Relaxed structures: P-3m1 CaMg2As2(10-11) on Pnma SnS(100)

2 cells of CaMg2As2(10-11) on 4 of SnS(100), with [1-210] along [001]; the film is strained by +2.1% and −1.3% in the plane and −0.1% along its normal. The learned potential PET-MAD placed the film on the substrate, for up to three pairs of terminations. DFT then relaxed up to 6 Å on each side of the interface, with the rest of the substrate held and the rest of the film rigid, and the same atoms of each slab alone.

The interface (24 As, 12 Ca, 24 Mg, 32 S and 32 Sn atoms), relaxed in r2SCAN+rVV10:
124
Lattice="0 4.4259 0 -15.8489 0 0 0 0 53.76" pbc="T T F"
Sn -12.882 3.968 6.821
Sn -8.92 3.968 6.821
Sn -4.958 3.968 6.821
Sn -0.996 3.968 6.821
S -14.863 2.235 7.185
S -10.901 2.235 7.185
S -6.939 2.235 7.185
S -2.977 2.235 7.185
S -12.884 0.009 9.386
S -8.922 0.009 9.386
S -4.96 0.009 9.386
S -0.998 0.009 9.386
Sn -14.868 1.739 9.734
Sn -10.906 1.739 9.734
Sn -6.944 1.739 9.734
Sn -2.982 1.739 9.734
Sn -12.877 2.769 12.432
Sn -8.915 2.769 12.432
Sn -4.953 2.769 12.432
Sn -0.991 2.769 12.432
S -14.858 0.069 12.778
S -10.896 0.069 12.778
S -6.934 0.069 12.778
S -2.972 0.069 12.778
S -12.877 2.282 15.022
S -8.915 2.282 15.022
S -4.953 2.282 15.022
S -0.991 2.282 15.022
Sn -14.858 0.557 15.369
Sn -10.896 0.557 15.369
Sn -6.934 0.557 15.369
Sn -2.972 0.557 15.369
Sn -12.877 3.869 18.014
Sn -8.915 3.869 18.014
Sn -4.953 3.869 18.014
Sn -0.991 3.869 18.014
S -14.858 2.144 18.36
S -10.896 2.144 18.36
S -6.934 2.144 18.36
S -2.972 2.144 18.36
S -12.877 4.356 20.604
S -8.915 4.356 20.604
S -4.953 4.356 20.604
S -0.991 4.356 20.604
Sn -14.858 1.656 20.951
Sn -10.896 1.656 20.951
Sn -6.934 1.656 20.951
Sn -2.972 1.656 20.951
Sn -12.881 2.791 23.628
Sn -8.91 2.834 23.553
Sn -4.965 2.855 23.596
Sn -0.974 2.866 23.609
S -10.9 0.074 23.75
S -14.813 0.117 23.883
S -2.972 0.162 23.868
S -6.957 0.119 23.998
S -4.967 2.391 26.204
S -0.977 2.416 26.233
S -8.946 2.213 26.279
Sn -10.962 0.28 26.489
Sn -2.997 0.753 26.459
S -12.87 2.286 26.47
Sn -14.844 0.501 26.559
Sn -6.889 0.59 26.632
Mg -9.212 2.171 28.795
Mg -1.386 4.021 28.763
As -10.564 4.356 29.428
As -2.687 1.895 29.486
Ca -12.755 2.089 29.618
Ca -4.801 4.161 29.744
As -6.873 2.042 29.938
As -14.84 4.208 29.873
Mg -0.26 1.945 30.695
Mg -8.134 4.29 30.724
Mg -11.05 4.257 32.035
Mg -3.126 1.99 32.061
As -12.349 2.038 32.696
As -4.425 4.209 32.734
Ca -6.544 2.021 33.013
Ca -14.47 4.225 32.991
As -0.73 2.008 33.298
As -8.667 4.228 33.3
Mg -9.952 2.009 33.991
Mg -2.027 4.222 33.991
Mg -12.794 2.027 35.329
Mg -4.87 4.24 35.329
As -6.154 2.029 36.04
As -14.079 4.242 36.04
Ca -0.351 2.015 36.315
Ca -8.275 4.228 36.315
As -10.397 2.006 36.593
As -2.473 4.219 36.593
Mg -3.759 2.009 37.305
Mg -11.684 4.222 37.305
Mg -6.602 2.027 38.643
Mg -14.526 4.24 38.643
As -15.811 2.029 39.354
As -7.886 4.242 39.354
Ca -10.008 2.015 39.629
Ca -2.083 4.228 39.629
As -4.205 2.006 39.907
As -12.129 4.219 39.907
Mg -13.416 2.009 40.619
Mg -5.491 4.222 40.619
Mg -0.409 2.027 41.957
Mg -8.334 4.24 41.957
As -9.625 2.023 42.627
As -1.701 4.236 42.627
Ca -3.813 2.013 42.94
Ca -11.738 4.226 42.94
As -13.875 2.018 43.233
As -5.951 4.231 43.233
Mg -7.259 2.02 43.938
Mg -15.183 4.233 43.938
Mg -10.137 2.017 45.21
Mg -2.212 4.23 45.21
As -3.464 2.017 45.999
As -11.388 4.23 45.999
Ca -13.44 2.02 46.199
Ca -5.516 4.233 46.199
As -7.678 2.014 46.563
As -15.602 4.227 46.563
Mg -1.057 2.015 46.963
Mg -8.981 4.228 46.963

The strained slab of P-3m1 CaMg2As2(10-11) alone (24 As, 12 Ca and 24 Mg atoms), relaxed in r2SCAN+rVV10:
60
Lattice="0 4.4259 0 -15.8489 0 0 0 0 32" pbc="T T F"
Mg -9.32 2.009 7.003
Mg -1.395 4.221 7.003
As -2.703 2.008 7.391
As -10.628 4.222 7.392
Ca -12.78 2.008 7.797
Ca -4.856 4.222 7.797
As -6.914 2.008 7.953
As -14.839 4.221 7.953
Mg -0.24 2.008 8.746
Mg -8.164 4.221 8.745
Mg -3.113 2.007 10.026
Mg -11.038 4.22 10.026
As -12.341 2.009 10.747
As -4.416 4.222 10.747
Ca -6.556 2.01 11.026
Ca -14.48 4.222 11.026
As -0.747 2.005 11.334
As -8.671 4.218 11.333
Mg -9.959 2.003 12.018
Mg -2.035 4.216 12.018
Mg -12.801 2.021 13.356
Mg -4.877 4.234 13.356
As -6.162 2.023 14.068
As -14.086 4.236 14.068
Ca -0.358 2.009 14.342
Ca -8.283 4.221 14.342
As -10.405 1.999 14.62
As -2.48 4.212 14.62
Mg -3.767 2.003 15.332
Mg -11.691 4.216 15.332
Mg -6.609 2.021 16.67
Mg -14.533 4.234 16.67
As -15.818 2.023 17.381
As -7.894 4.236 17.381
Ca -10.015 2.009 17.656
Ca -2.09 4.221 17.656
As -4.212 1.999 17.934
As -12.137 4.212 17.934
Mg -13.423 2.003 18.646
Mg -5.499 4.216 18.646
Mg -0.417 2.021 19.984
Mg -8.341 4.234 19.984
As -9.633 2.017 20.654
As -1.708 4.23 20.654
Ca -3.821 2.006 20.967
Ca -11.745 4.22 20.967
As -13.883 2.011 21.26
As -5.958 4.224 21.26
Mg -7.266 2.013 21.966
Mg -15.19 4.226 21.966
Mg -10.144 2.011 23.237
Mg -2.22 4.224 23.237
As -3.471 2.01 24.026
As -11.395 4.223 24.026
Ca -13.448 2.014 24.226
Ca -5.523 4.227 24.226
As -7.685 2.008 24.59
As -15.609 4.221 24.59
Mg -1.064 2.008 24.99
Mg -8.988 4.221 24.99
